Relaxed point defects in Cu2ZnSiTe4 (I-4)

Each is one defect in a periodic cell, named by the atoms that it adds and removes. Nearby atoms may have rearranged, and its site needn't be the most stable one. Unless it was free, the lattice is the bulk crystal's, which may come from another functional.

One Te vacancy (Cu16Si8Te31Zn8), relaxed in r2SCAN+rVV10:
63
Lattice="-11.9084 0 0 0 -11.9084 0 17.8626 17.8626 11.8095" pbc="T T T"
Te -7.407 -7.387 1.486
Te -1.425 -7.382 1.498
Te -4.467 -4.497 1.467
Te 1.465 -4.465 1.455
Te -7.39 -1.42 1.472
Te -1.432 -1.413 1.478
Te -4.468 1.48 1.517
Te 1.486 1.463 1.476
Si 2.951 -5.953 2.937
Si -2.968 -5.942 2.949
Cu -5.92 -2.953 2.926
Cu 0.023 -2.941 2.954
Si -2.904 0.045 2.976
Si 3.028 0.042 2.954
Cu -6.017 2.942 3.008
Cu 0.08 3.034 2.983
Te -1.513 -4.424 4.408
Te 4.448 -4.436 4.363
Te -4.399 -1.466 4.392
Te 1.554 -1.456 4.423
Te -4.42 4.446 4.404
Te -1.423 1.543 4.466
Te 4.261 1.603 4.511
Te 1.664 4.418 4.466
Cu 2.988 -2.99 5.838
Zn 5.958 0.114 5.804
Zn 0.039 5.922 5.836
Cu -2.96 -2.932 5.893
Cu -2.933 3.014 5.889
Zn 5.885 5.906 5.922
Zn 0.229 0.147 6.071
Te 4.345 4.271 7.289
Te 4.495 10.373 7.286
Te 7.498 1.55 7.371
Te 10.478 4.399 7.392
Te 1.542 7.479 7.359
Te 7.476 7.483 7.356
Te 10.466 10.441 7.361
Cu 1.617 1.444 7.7
Si 12.045 2.856 8.737
Si 5.964 3.03 8.778
Cu 3.025 5.902 8.795
Cu 8.97 5.957 8.82
Si 5.973 8.939 8.835
Si 11.94 8.936 8.803
Cu 8.965 11.925 8.84
Cu 3.144 11.755 8.913
Te 7.408 4.515 10.278
Te 13.345 4.499 10.263
Te 4.5 7.424 10.275
Te 10.491 7.442 10.285
Te 7.408 10.474 10.293
Te 13.345 10.492 10.286
Te 4.472 13.438 10.25
Te 10.493 13.412 10.277
Cu 5.973 5.991 11.778
Cu 11.941 5.997 11.801
Zn 8.943 8.954 11.794
Zn 14.912 8.965 11.803
Cu 11.889 11.942 11.798
Cu 5.927 11.951 11.762
Zn 8.955 14.925 11.773
Zn 14.867 14.956 11.801
